Relaxed structures from a DFT study of atomic C adsorbed on Rh(211) precovered with 7.5 O per nm²

They can include metastable forms and reference structures, such as a clean host or a free molecule. Learned potentials proposed many of the starting structures, and made any amorphous part.

A slab (O8Rh72), relaxed in rev-vdW-DF2 with the first 36 atoms held:
80
Lattice="10.4379 0 0 -2.0876 10.227 0 0 0 25" pbc="T T F"
Rh 9.394 0.852 6
Rh 7.307 2.557 6
Rh 5.219 4.261 6
Rh 3.131 5.966 6
Rh 1.044 7.67 6
Rh -1.044 9.375 6
Rh 3.479 0 6.778
Rh 1.392 1.704 6.778
Rh -0.696 3.409 6.778
Rh 7.654 5.114 6.778
Rh 5.567 6.818 6.778
Rh 3.479 8.523 6.778
Rh 5.915 0.852 7.556
Rh 3.827 2.557 7.556
Rh 1.74 4.261 7.556
Rh -0.348 5.966 7.556
Rh 8.002 7.67 7.556
Rh 5.915 9.375 7.556
Rh 0 0 8.334
Rh 8.35 1.704 8.334
Rh 6.263 3.409 8.334
Rh 4.175 5.114 8.334
Rh 2.088 6.818 8.334
Rh 0 8.523 8.334
Rh 2.436 0.852 9.112
Rh 0.348 2.557 9.112
Rh 8.698 4.261 9.112
Rh 6.611 5.966 9.112
Rh 4.523 7.67 9.112
Rh 2.436 9.375 9.112
Rh 6.959 0 9.89
Rh 4.871 1.704 9.89
Rh 2.783 3.409 9.89
Rh 0.696 5.114 9.89
Rh -1.392 6.818 9.89
Rh 6.959 8.523 9.89
Rh 7.288 2.554 10.628
Rh 1.025 7.668 10.628
Rh 9.365 0.846 10.678
Rh 5.194 4.278 10.665
Rh 3.102 5.96 10.678
Rh -1.069 9.392 10.665
Rh 9.734 3.39 11.39
Rh 7.663 5.1 11.428
Rh 3.471 8.504 11.39
Rh 1.401 10.213 11.429
Rh 1.363 1.678 11.456
Rh 5.538 6.792 11.456
Rh 5.917 0.853 12.156
Rh 3.846 2.55 12.171
Rh 1.757 4.227 12.157
Rh -0.346 5.966 12.156
Rh 8.021 7.663 12.171
Rh 5.932 9.341 12.157
Rh 6.238 3.466 12.934
Rh -0.025 8.58 12.934
Rh 8.259 1.782 13.015
Rh 1.996 6.896 13.015
Rh 10.387 0.036 13.114
Rh 4.124 5.15 13.114
Rh 2.451 0.782 13.725
Rh 0.383 2.553 13.745
Rh 6.626 5.896 13.725
Rh 4.559 7.666 13.745
Rh 8.775 4.273 13.758
Rh 2.513 9.386 13.758
Rh 5.178 1.734 14.633
Rh 0.9 4.984 14.622
Rh -1.085 6.848 14.633
Rh 5.076 10.098 14.622
Rh 3 3.246 14.653
Rh 7.175 8.36 14.653
O 9.243 0.017 14.847
O 7.116 1.866 14.769
O 2.98 5.131 14.847
O 0.853 6.979 14.769
O -0.427 3.627 15.2
O 3.748 8.74 15.2
O 3.346 1.464 15.334
O 7.521 6.577 15.334

A slab (O8Rh72), relaxed in rev-vdW-DF2 with the first 36 atoms held:
80
Lattice="10.4379 0 0 -2.0876 10.227 0 0 0 25" pbc="T T F"
Rh 9.394 0.852 6
Rh 7.307 2.557 6
Rh 5.219 4.261 6
Rh 3.131 5.966 6
Rh 1.044 7.67 6
Rh -1.044 9.375 6
Rh 3.479 0 6.778
Rh 1.392 1.704 6.778
Rh -0.696 3.409 6.778
Rh 7.654 5.114 6.778
Rh 5.567 6.818 6.778
Rh 3.479 8.523 6.778
Rh 5.915 0.852 7.556
Rh 3.827 2.557 7.556
Rh 1.74 4.261 7.556
Rh -0.348 5.966 7.556
Rh 8.002 7.67 7.556
Rh 5.915 9.375 7.556
Rh 0 0 8.334
Rh 8.35 1.704 8.334
Rh 6.263 3.409 8.334
Rh 4.175 5.114 8.334
Rh 2.088 6.818 8.334
Rh 0 8.523 8.334
Rh 2.436 0.852 9.112
Rh 0.348 2.557 9.112
Rh 8.698 4.261 9.112
Rh 6.611 5.966 9.112
Rh 4.523 7.67 9.112
Rh 2.436 9.375 9.112
Rh 6.959 0 9.89
Rh 4.871 1.704 9.89
Rh 2.783 3.409 9.89
Rh 0.696 5.114 9.89
Rh -1.392 6.818 9.89
Rh 6.959 8.523 9.89
Rh 5.212 4.247 10.64
Rh 3.132 5.957 10.649
Rh 1.043 7.662 10.616
Rh -1.049 9.37 10.617
Rh 9.391 0.84 10.685
Rh 7.307 2.547 10.651
Rh 3.469 0.006 11.413
Rh 1.367 1.691 11.416
Rh -0.696 3.416 11.386
Rh 7.651 5.092 11.434
Rh 5.561 6.81 11.381
Rh 3.473 8.499 11.451
Rh 5.922 0.86 12.164
Rh 3.813 2.573 12.165
Rh 1.727 4.277 12.221
Rh -0.354 5.965 12.204
Rh 7.99 7.662 12.184
Rh 5.897 9.377 12.17
Rh 0.055 8.52 12.92
Rh 6.232 3.355 13.008
Rh 4.166 5.055 13.015
Rh 2.049 6.836 12.959
Rh -2.022 10.18 13.042
Rh 8.306 1.654 13.105
Rh 2.404 0.876 13.714
Rh 0.314 2.543 13.728
Rh 6.648 5.955 13.737
Rh 2.372 9.319 13.744
Rh 8.619 4.244 13.817
Rh 4.463 7.595 13.861
Rh 6.874 -0.001 14.535
Rh 4.838 1.729 14.52
Rh 0.697 5.278 14.648
Rh -1.346 7.121 14.607
Rh 6.893 8.592 14.574
O 9.067 2.501 14.729
Rh 2.737 3.488 14.66
O 4.934 5.83 14.658
O -1.692 9.059 14.809
O 9.339 5.359 15.344
O 3.029 1.747 15.393
O 3.009 10.207 15.406
O 2.349 5.112 15.493
O 5.226 8.535 15.488

A slab (O8Rh72), relaxed in rev-vdW-DF2 with the first 36 atoms held:
80
Lattice="10.4379 0 0 -2.0876 10.227 0 0 0 25" pbc="T T F"
Rh 9.394 0.852 6
Rh 7.307 2.557 6
Rh 5.219 4.261 6
Rh 3.131 5.966 6
Rh 1.044 7.67 6
Rh -1.044 9.375 6
Rh 3.479 0 6.778
Rh 1.392 1.704 6.778
Rh -0.696 3.409 6.778
Rh 7.654 5.114 6.778
Rh 5.567 6.818 6.778
Rh 3.479 8.523 6.778
Rh 5.915 0.852 7.556
Rh 3.827 2.557 7.556
Rh 1.74 4.261 7.556
Rh -0.348 5.966 7.556
Rh 8.002 7.67 7.556
Rh 5.915 9.375 7.556
Rh 0 0 8.334
Rh 8.35 1.704 8.334
Rh 6.263 3.409 8.334
Rh 4.175 5.114 8.334
Rh 2.088 6.818 8.334
Rh 0 8.523 8.334
Rh 2.436 0.852 9.112
Rh 0.348 2.557 9.112
Rh 8.698 4.261 9.112
Rh 6.611 5.966 9.112
Rh 4.523 7.67 9.112
Rh 2.436 9.375 9.112
Rh 6.959 0 9.89
Rh 4.871 1.704 9.89
Rh 2.783 3.409 9.89
Rh 0.696 5.114 9.89
Rh -1.392 6.818 9.89
Rh 6.959 8.523 9.89
Rh 1.038 7.671 10.609
Rh -1.051 9.383 10.611
Rh 9.369 0.85 10.659
Rh 7.298 2.541 10.686
Rh 5.209 4.266 10.694
Rh 3.106 5.955 10.669
Rh 1.379 1.704 11.421
Rh 9.728 3.395 11.401
Rh 7.645 5.098 11.443
Rh 3.47 8.503 11.375
Rh 1.386 10.215 11.411
Rh 5.543 6.796 11.46
Rh 5.89 0.841 12.185
Rh 3.849 2.563 12.152
Rh 1.751 4.226 12.156
Rh -0.374 5.954 12.179
Rh 8.008 7.681 12.187
Rh 5.929 9.363 12.175
Rh 0.048 0.005 12.922
Rh -0.027 8.56 12.879
Rh 1.994 6.848 12.978
Rh 6.194 3.431 13.078
Rh 4.128 5.167 13.122
Rh 8.366 1.61 13.18
Rh 2.418 0.796 13.73
Rh 4.484 7.659 13.738
Rh 2.393 9.331 13.71
Rh 0.385 2.514 13.751
Rh 6.594 5.997 13.751
Rh 8.784 4.317 13.861
Rh 4.841 1.61 14.472
O 7.493 2.918 14.457
Rh 2.872 3.265 14.644
Rh 0.854 5.038 14.594
Rh -1.123 6.989 14.606
Rh 7.118 8.72 14.62
Rh 4.754 10.116 14.576
O 0.836 6.996 14.75
O 8.69 0.369 14.886
O 2.999 5.138 14.868
O -0.32 3.606 15.233
O 3.553 8.694 15.197
O 7.477 6.911 15.255
O 3.119 1.514 15.462

A slab (O8Rh72), relaxed in rev-vdW-DF2 with the first 36 atoms held:
80
Lattice="10.4379 0 0 -2.0876 10.227 0 0 0 25" pbc="T T F"
Rh 9.394 0.852 6
Rh 7.307 2.557 6
Rh 5.219 4.261 6
Rh 3.131 5.966 6
Rh 1.044 7.67 6
Rh -1.044 9.375 6
Rh 3.479 0 6.778
Rh 1.392 1.704 6.778
Rh -0.696 3.409 6.778
Rh 7.654 5.114 6.778
Rh 5.567 6.818 6.778
Rh 3.479 8.523 6.778
Rh 5.915 0.852 7.556
Rh 3.827 2.557 7.556
Rh 1.74 4.261 7.556
Rh -0.348 5.966 7.556
Rh 8.002 7.67 7.556
Rh 5.915 9.375 7.556
Rh 0 0 8.334
Rh 8.35 1.704 8.334
Rh 6.263 3.409 8.334
Rh 4.175 5.114 8.334
Rh 2.088 6.818 8.334
Rh 0 8.523 8.334
Rh 2.436 0.852 9.112
Rh 0.348 2.557 9.112
Rh 8.698 4.261 9.112
Rh 6.611 5.966 9.112
Rh 4.523 7.67 9.112
Rh 2.436 9.375 9.112
Rh 6.959 0 9.89
Rh 4.871 1.704 9.89
Rh 2.783 3.409 9.89
Rh 0.696 5.114 9.89
Rh -1.392 6.818 9.89
Rh 6.959 8.523 9.89
Rh 9.399 0.844 10.626
Rh 7.301 2.547 10.626
Rh 1.04 7.652 10.637
Rh -1.05 9.362 10.643
Rh 5.213 4.242 10.678
Rh 3.118 5.955 10.717
Rh 1.397 1.688 11.419
Rh 9.732 3.405 11.416
Rh 7.64 5.097 11.424
Rh 5.54 6.793 11.444
Rh 1.383 10.213 11.386
Rh 3.44 8.501 11.457
Rh 5.913 0.845 12.158
Rh 3.804 2.556 12.165
Rh 1.731 4.263 12.166
Rh -0.352 5.959 12.162
Rh 7.996 7.687 12.159
Rh 5.912 9.39 12.172
Rh 8.405 1.697 12.909
Rh -0.044 8.523 12.94
Rh 6.361 3.366 13.045
Rh 8.339 10.206 12.996
Rh 4.233 5.098 13.131
Rh 2.037 6.842 13.145
Rh 2.391 0.802 13.734
Rh 0.314 2.452 13.711
Rh 6.636 5.976 13.741
Rh 8.709 4.258 13.754
Rh 4.457 7.684 13.751
Rh 2.428 9.442 13.757
Rh 6.977 8.643 14.511
Rh 7.054 0.276 14.614
Rh 4.763 1.766 14.606
Rh 2.694 3.409 14.598
Rh -1.297 6.972 14.617
Rh 0.724 5.005 14.682
O 6.681 2.187 14.775
O 4.49 3.935 14.827
O 0.779 6.967 14.775
O 3.609 0.261 15.2
O 7.347 6.901 15.346
O 5.136 8.698 15.295
O 0.932 3.164 15.408
O 9.286 5.051 15.439

A slab (CO8Rh72), relaxed in rev-vdW-DF2 with the first 36 atoms held:
81
Lattice="10.4379 0 0 -2.0876 10.227 0 0 0 22.5" pbc="T T F"
Rh 9.394 0.852 6
Rh 7.307 2.557 6
Rh 5.219 4.261 6
Rh 3.131 5.966 6
Rh 1.044 7.67 6
Rh -1.044 9.375 6
Rh 3.479 0 6.778
Rh 1.392 1.704 6.778
Rh -0.696 3.409 6.778
Rh 7.654 5.114 6.778
Rh 5.567 6.818 6.778
Rh 3.479 8.523 6.778
Rh 5.915 0.852 7.556
Rh 3.827 2.557 7.556
Rh 1.74 4.261 7.556
Rh -0.348 5.966 7.556
Rh 8.002 7.67 7.556
Rh 5.915 9.375 7.556
Rh 0 0 8.334
Rh 8.35 1.704 8.334
Rh 6.263 3.409 8.334
Rh 4.175 5.114 8.334
Rh 2.088 6.818 8.334
Rh 0 8.523 8.334
Rh 2.436 0.852 9.112
Rh 0.348 2.557 9.112
Rh 8.698 4.261 9.112
Rh 6.611 5.966 9.112
Rh 4.523 7.67 9.112
Rh 2.436 9.375 9.112
Rh 6.959 0 9.89
Rh 4.871 1.704 9.89
Rh 2.783 3.409 9.89
Rh 0.696 5.114 9.89
Rh -1.392 6.818 9.89
Rh 6.959 8.523 9.89
Rh 9.408 0.844 10.634
Rh 7.298 2.541 10.638
Rh 5.225 4.258 10.617
Rh 3.132 5.952 10.614
Rh 1.041 7.645 10.672
Rh -1.043 9.358 10.695
Rh 1.38 1.702 11.425
Rh 9.736 3.396 11.409
Rh 7.644 5.095 11.434
Rh 5.558 6.822 11.426
Rh 3.458 8.511 11.392
Rh 1.359 10.211 11.484
Rh 5.886 0.89 12.176
Rh 3.83 2.571 12.215
Rh 1.74 4.243 12.174
Rh -0.38 5.96 12.159
Rh 8.014 7.663 12.159
Rh 5.882 9.362 12.171
Rh 4.228 5.102 12.881
Rh 8.331 1.749 13.004
Rh 6.257 3.423 12.989
Rh 2.15 6.737 12.99
Rh 0.092 8.445 13.136
Rh -2.011 10.216 13.117
Rh 6.549 5.918 13.741
Rh 2.528 0.856 13.823
Rh 8.646 4.255 13.755
Rh 4.475 7.642 13.757
Rh 2.451 9.373 13.761
C 8.627 0.033 13.885
Rh 0.347 2.661 13.889
Rh 6.894 8.442 14.54
Rh 0.554 5.265 14.632
Rh 6.89 0.039 14.745
O 0.785 0.909 14.727
Rh 4.965 1.909 14.68
Rh 2.901 3.811 14.654
Rh 8.854 6.841 14.662
O 2.461 5.718 14.768
O 0.211 7.383 14.891
O 3.611 8.693 15.202
O -0.603 3.797 15.264
O 3.168 2.046 15.357
O 7.099 6.645 15.494
O 6.388 1.543 15.807

A slab (CO8Rh72), relaxed in rev-vdW-DF2 with the first 36 atoms held:
81
Lattice="10.4379 0 0 -2.0876 10.227 0 0 0 22.5" pbc="T T F"
Rh 9.394 0.852 6
Rh 7.307 2.557 6
Rh 5.219 4.261 6
Rh 3.131 5.966 6
Rh 1.044 7.67 6
Rh -1.044 9.375 6
Rh 3.479 0 6.778
Rh 1.392 1.704 6.778
Rh -0.696 3.409 6.778
Rh 7.654 5.114 6.778
Rh 5.567 6.818 6.778
Rh 3.479 8.523 6.778
Rh 5.915 0.852 7.556
Rh 3.827 2.557 7.556
Rh 1.74 4.261 7.556
Rh -0.348 5.966 7.556
Rh 8.002 7.67 7.556
Rh 5.915 9.375 7.556
Rh 0 0 8.334
Rh 8.35 1.704 8.334
Rh 6.263 3.409 8.334
Rh 4.175 5.114 8.334
Rh 2.088 6.818 8.334
Rh 0 8.523 8.334
Rh 2.436 0.852 9.112
Rh 0.348 2.557 9.112
Rh 8.698 4.261 9.112
Rh 6.611 5.966 9.112
Rh 4.523 7.67 9.112
Rh 2.436 9.375 9.112
Rh 6.959 0 9.89
Rh 4.871 1.704 9.89
Rh 2.783 3.409 9.89
Rh 0.696 5.114 9.89
Rh -1.392 6.818 9.89
Rh 6.959 8.523 9.89
Rh 9.391 0.839 10.622
Rh 7.307 2.562 10.637
Rh 5.216 4.244 10.643
Rh 3.127 5.962 10.601
Rh 1.037 7.672 10.642
Rh -1.052 9.369 10.698
Rh 1.386 1.686 11.418
Rh -0.695 3.414 11.45
Rh 7.635 5.096 11.424
Rh 5.556 6.808 11.401
Rh 1.391 10.225 11.416
Rh 3.472 8.51 11.453
Rh -0.365 5.982 12.147
Rh 5.933 0.838 12.224
Rh 3.857 2.516 12.189
Rh 1.732 4.239 12.185
Rh 8.01 7.635 12.196
Rh 5.911 9.379 12.161
Rh 8.37 1.744 12.901
Rh 6.242 3.341 13.037
Rh 4.208 5.097 12.973
Rh 2.106 6.866 12.999
Rh 10.366 0.006 13.066
Rh -0.022 8.481 13.078
Rh 0.352 2.522 13.762
Rh 6.564 5.92 13.826
Rh 4.538 7.68 13.759
Rh 2.484 9.329 13.805
Rh 2.397 0.8 13.859
Rh 8.727 4.188 13.881
C 2.546 5.182 13.978
Rh 0.661 5.159 14.506
Rh 9.021 6.796 14.5
Rh 6.969 8.396 14.564
Rh 7.322 0.191 14.651
Rh 4.976 1.711 14.699
Rh 2.822 3.397 14.701
O 6.915 4.154 14.681
O 0.715 9.281 14.728
O 9.3 0.067 14.835
O 1.528 1.949 15.244
O 5.72 7.049 15.254
O 3.446 10.207 15.352
O -1.014 5.222 15.556
O 4.333 3.042 15.807

A slab (CO8Rh72), relaxed in rev-vdW-DF2 with the first 36 atoms held:
81
Lattice="10.4379 0 0 -2.0876 10.227 0 0 0 22.5" pbc="T T F"
Rh 9.394 0.852 6
Rh 7.307 2.557 6
Rh 5.219 4.261 6
Rh 3.131 5.966 6
Rh 1.044 7.67 6
Rh -1.044 9.375 6
Rh 3.479 0 6.778
Rh 1.392 1.704 6.778
Rh -0.696 3.409 6.778
Rh 7.654 5.114 6.778
Rh 5.567 6.818 6.778
Rh 3.479 8.523 6.778
Rh 5.915 0.852 7.556
Rh 3.827 2.557 7.556
Rh 1.74 4.261 7.556
Rh -0.348 5.966 7.556
Rh 8.002 7.67 7.556
Rh 5.915 9.375 7.556
Rh 0 0 8.334
Rh 8.35 1.704 8.334
Rh 6.263 3.409 8.334
Rh 4.175 5.114 8.334
Rh 2.088 6.818 8.334
Rh 0 8.523 8.334
Rh 2.436 0.852 9.112
Rh 0.348 2.557 9.112
Rh 8.698 4.261 9.112
Rh 6.611 5.966 9.112
Rh 4.523 7.67 9.112
Rh 2.436 9.375 9.112
Rh 6.959 0 9.89
Rh 4.871 1.704 9.89
Rh 2.783 3.409 9.89
Rh 0.696 5.114 9.89
Rh -1.392 6.818 9.89
Rh 6.959 8.523 9.89
Rh 7.3 2.556 10.626
Rh 3.123 5.965 10.615
Rh 9.37 0.853 10.652
Rh 5.209 4.239 10.66
Rh 1.03 7.683 10.664
Rh -1.068 9.374 10.673
Rh 1.391 1.692 11.395
Rh -0.691 3.397 11.423
Rh 7.638 5.096 11.436
Rh 5.56 6.808 11.39
Rh 3.47 8.492 11.444
Rh 1.369 10.199 11.457
Rh 5.895 0.841 12.196
Rh 3.86 2.532 12.17
Rh 1.748 4.254 12.192
Rh -0.363 5.967 12.158
Rh 8.018 7.64 12.166
Rh 5.898 9.371 12.153
Rh 10.345 0.046 13.003
Rh 8.321 1.742 12.964
Rh 6.218 3.401 13.046
Rh 4.238 5.108 13.001
Rh 2.082 6.886 13.036
Rh -0.045 8.591 13.119
Rh 6.61 5.962 13.745
Rh 2.448 9.345 13.743
Rh 2.447 0.857 13.766
Rh 0.388 2.521 13.754
Rh 8.745 4.251 13.839
Rh 4.59 7.677 13.777
C 2.545 5.183 13.968
O 7.512 2.828 14.457
Rh 0.675 5.101 14.529
Rh 7.187 0.024 14.641
Rh -1.328 6.699 14.637
Rh 7.091 8.423 14.612
Rh 4.944 1.638 14.714
Rh 2.853 3.392 14.704
O 9.127 0.155 14.782
O -1.22 8.575 14.861
O 1.575 1.891 15.204
O 5.82 7.025 15.224
O 3.298 10.07 15.367
O 9.405 5.037 15.586
O 4.375 3.028 15.787

A slab (CO8Rh72), relaxed in rev-vdW-DF2 with the first 36 atoms held:
81
Lattice="10.4379 0 0 -2.0876 10.227 0 0 0 22.5" pbc="T T F"
Rh 9.394 0.852 6
Rh 7.307 2.557 6
Rh 5.219 4.261 6
Rh 3.131 5.966 6
Rh 1.044 7.67 6
Rh -1.044 9.375 6
Rh 3.479 0 6.778
Rh 1.392 1.704 6.778
Rh -0.696 3.409 6.778
Rh 7.654 5.114 6.778
Rh 5.567 6.818 6.778
Rh 3.479 8.523 6.778
Rh 5.915 0.852 7.556
Rh 3.827 2.557 7.556
Rh 1.74 4.261 7.556
Rh -0.348 5.966 7.556
Rh 8.002 7.67 7.556
Rh 5.915 9.375 7.556
Rh 0 0 8.334
Rh 8.35 1.704 8.334
Rh 6.263 3.409 8.334
Rh 4.175 5.114 8.334
Rh 2.088 6.818 8.334
Rh 0 8.523 8.334
Rh 2.436 0.852 9.112
Rh 0.348 2.557 9.112
Rh 8.698 4.261 9.112
Rh 6.611 5.966 9.112
Rh 4.523 7.67 9.112
Rh 2.436 9.375 9.112
Rh 6.959 0 9.89
Rh 4.871 1.704 9.89
Rh 2.783 3.409 9.89
Rh 0.696 5.114 9.89
Rh -1.392 6.818 9.89
Rh 6.959 8.523 9.89
Rh 9.4 0.849 10.646
Rh 7.302 2.557 10.65
Rh 5.214 4.255 10.661
Rh 3.134 5.966 10.658
Rh 1.045 7.674 10.65
Rh -1.05 9.373 10.665
Rh 1.372 1.699 11.381
Rh 9.731 3.391 11.416
Rh 7.64 5.105 11.356
Rh 5.543 6.811 11.44
Rh 1.387 10.213 11.439
Rh 3.473 8.512 11.456
Rh 5.923 0.855 12.135
Rh 1.727 4.239 12.144
Rh 5.932 9.382 12.139
Rh 3.818 2.541 12.173
Rh -0.373 5.963 12.183
Rh 8.003 7.668 12.194
Rh 2.028 6.761 13.009
Rh 0.025 8.533 12.992
Rh 8.346 1.676 13.054
Rh 6.222 3.362 13.084
Rh 4.153 5.106 13.064
Rh 8.349 10.203 13.099
Rh 2.396 0.917 13.7
Rh 8.67 4.275 13.672
Rh 6.643 5.921 13.676
Rh 0.33 2.625 13.81
Rh 4.676 7.724 13.891
Rh 2.444 9.537 13.892
C 2.868 7.777 14.372
O 0.725 0.888 14.732
Rh 6.281 1.152 14.744
O 6.981 4.266 14.711
Rh 2.079 4.416 14.719
Rh 6.236 9.713 14.749
Rh 4.069 2.645 14.782
Rh -0.218 6.007 14.783
Rh 8.093 7.729 14.802
O -0.421 7.943 14.847
O 8.185 1.409 15.024
O 3.983 4.591 14.983
O 0.246 4.159 15.242
O 4.464 0.795 15.308
O 6.191 7.864 15.305

A slab (O8Rh72), relaxed in rev-vdW-DF2 with the first 36 atoms held:
80
Lattice="10.4379 0 0 -2.0876 10.227 0 0 0 22.5" pbc="T T F"
Rh 9.394 0.852 6
Rh 7.307 2.557 6
Rh 5.219 4.261 6
Rh 3.131 5.966 6
Rh 1.044 7.67 6
Rh -1.044 9.375 6
Rh 3.479 0 6.778
Rh 1.392 1.704 6.778
Rh -0.696 3.409 6.778
Rh 7.654 5.114 6.778
Rh 5.567 6.818 6.778
Rh 3.479 8.523 6.778
Rh 5.915 0.852 7.556
Rh 3.827 2.557 7.556
Rh 1.74 4.261 7.556
Rh -0.348 5.966 7.556
Rh 8.002 7.67 7.556
Rh 5.915 9.375 7.556
Rh 0 0 8.334
Rh 8.35 1.704 8.334
Rh 6.263 3.409 8.334
Rh 4.175 5.114 8.334
Rh 2.088 6.818 8.334
Rh 0 8.523 8.334
Rh 2.436 0.852 9.112
Rh 0.348 2.557 9.112
Rh 8.698 4.261 9.112
Rh 6.611 5.966 9.112
Rh 4.523 7.67 9.112
Rh 2.436 9.375 9.112
Rh 6.959 0 9.89
Rh 4.871 1.704 9.89
Rh 2.783 3.409 9.89
Rh 0.696 5.114 9.89
Rh -1.392 6.818 9.89
Rh 6.959 8.523 9.89
Rh 9.395 0.841 10.623
Rh 7.304 2.561 10.636
Rh 3.123 5.955 10.63
Rh 1.042 7.679 10.646
Rh 5.22 4.257 10.652
Rh -1.052 9.369 10.696
Rh 3.476 0.002 11.416
Rh 1.388 1.686 11.416
Rh 9.737 3.416 11.437
Rh 7.64 5.104 11.418
Rh 5.563 6.814 11.394
Rh 3.467 8.515 11.454
Rh 5.92 0.844 12.218
Rh 3.855 2.546 12.195
Rh 1.739 4.26 12.169
Rh -0.335 5.978 12.156
Rh 8.011 7.632 12.197
Rh 5.903 9.377 12.166
Rh 8.37 1.741 12.901
Rh 6.257 3.35 13.021
Rh 4.121 5.088 12.951
Rh 2.114 6.791 13.012
Rh 10.357 0.012 13.079
Rh -0.013 8.486 13.063
Rh 0.38 2.553 13.737
Rh 4.487 7.592 13.748
Rh 8.757 4.211 13.849
Rh 6.556 5.909 13.809
Rh 2.472 9.297 13.796
Rh 2.396 0.816 13.877
Rh 2.742 3.477 14.515
Rh 0.778 5.142 14.464
Rh 9.038 6.826 14.495
Rh 7.278 0.181 14.627
Rh 6.926 8.383 14.551
Rh 4.97 1.751 14.704
O 6.953 4.156 14.665
O 0.701 9.287 14.72
O 9.253 0.058 14.827
O 1.53 1.991 15.245
O 5.694 7.021 15.24
O 3.397 10.225 15.332
O -0.859 5.258 15.488
O 4.3 3.238 15.571
